Relaxed point defects in Ta3W (Immm)

Each is one defect in a periodic cell, named by the atoms that it adds and removes. Nearby atoms may have rearranged, and its site needn't be the most stable one. Unless it was free, the lattice is the bulk crystal's, which may come from another functional.

Mo in place of one Ta atom (MoTa35W12), relaxed in r2SCAN:
48
Lattice="-9.7727 0 0 -3.2576 -9.2449 0 0 -4.6225 9.2633" pbc="T T T"
Ta -13.011 -9.243 0.015
Ta -9.781 -9.242 0.015
Ta -6.51 -9.24 0.004
W -8.142 -6.93 0.007
W -4.878 -6.931 0.007
Ta -9.77 -4.621 0.009
Ta -6.509 -4.615 0.008
Ta -3.251 -4.623 0.008
W -4.883 -2.308 0.008
W -1.621 -2.308 0.005
Ta -9.792 -6.964 2.237
Ta -3.228 -6.966 2.237
Ta -6.51 -6.927 2.242
Ta -9.743 -2.276 2.236
Ta -6.534 -2.274 2.239
Ta -3.252 -2.312 2.239
Mo -11.396 -9.242 2.363
Ta -8.123 -9.241 2.401
Ta -4.897 -9.242 2.402
Ta -8.142 -4.617 2.403
Ta -4.881 -4.619 2.406
Ta -1.621 -4.622 2.404
Ta -8.141 -11.55 4.634
Ta -4.878 -11.55 4.634
W -9.786 -9.241 4.597
W -6.51 -9.242 4.637
W -3.234 -9.243 4.599
Ta -8.143 -6.934 4.632
Ta -4.877 -6.934 4.633
Ta -1.623 -6.916 4.646
W -9.768 -4.619 4.632
W -6.509 -4.62 4.633
W -3.253 -4.619 4.635
Ta -8.141 -2.323 4.643
Ta -11.396 -9.24 6.85
Ta -8.14 -9.245 6.865
Ta -4.88 -9.242 6.867
Ta -8.139 -4.624 6.869
Ta -4.885 -4.62 6.874
Ta -1.62 -4.616 6.875
Ta -9.767 -11.552 7.029
Ta -6.51 -11.55 7.038
Ta -3.254 -11.548 7.032
Ta -9.766 -6.934 7.03
Ta -6.509 -6.935 7.035
Ta -3.255 -6.931 7.034
W -11.396 -11.547 9.252
W -8.139 -6.939 9.253

Mo in place of one W atom (MoTa36W11), relaxed in r2SCAN:
48
Lattice="-9.7727 0 0 -3.2576 -9.2449 0 0 -4.6225 9.2633" pbc="T T T"
Ta -13.027 -9.24 0
Ta -9.776 -9.242 0
Mo -11.401 -6.934 0
W -8.139 -6.934 0
W -4.892 -6.933 0
Ta -9.776 -4.627 0
Ta -6.515 -4.621 0
Ta -3.254 -4.626 0
W -8.145 -2.312 0
W -4.886 -2.311 0
W -1.628 -2.311 0
Ta -3.257 -0.001 0
Ta -9.778 -6.934 2.224
Ta -6.515 -6.934 2.234
Ta -3.252 -6.934 2.225
Ta -9.772 -2.311 2.232
Ta -6.514 -2.313 2.232
Ta -3.258 -2.31 2.232
Ta -11.402 -9.252 2.404
Ta -8.145 -9.244 2.399
Ta -4.885 -9.244 2.399
Ta -8.145 -4.624 2.399
Ta -4.885 -4.623 2.399
Ta -1.629 -4.615 2.405
Ta -11.401 -11.557 4.635
Ta -4.886 -11.555 4.634
W -9.772 -9.246 4.631
W -6.515 -9.245 4.632
W -3.258 -9.244 4.632
Ta -8.145 -6.935 4.629
Ta -4.886 -6.933 4.63
Ta -1.629 -6.933 4.628
W -9.773 -4.622 4.632
W -6.515 -4.622 4.631
W -3.258 -4.623 4.633
Ta -4.887 -2.312 4.633
Ta -11.401 -9.238 6.859
Ta -8.145 -9.246 6.864
Ta -4.885 -9.246 6.864
Ta -8.144 -4.63 6.858
Ta -4.888 -4.622 6.864
Ta -1.627 -4.621 6.865
Ta -9.778 -11.556 7.038
Ta -6.515 -11.556 7.029
Ta -3.252 -11.556 7.039
Ta -9.773 -6.934 7.031
Ta -6.514 -6.935 7.031
Ta -3.258 -6.932 7.031
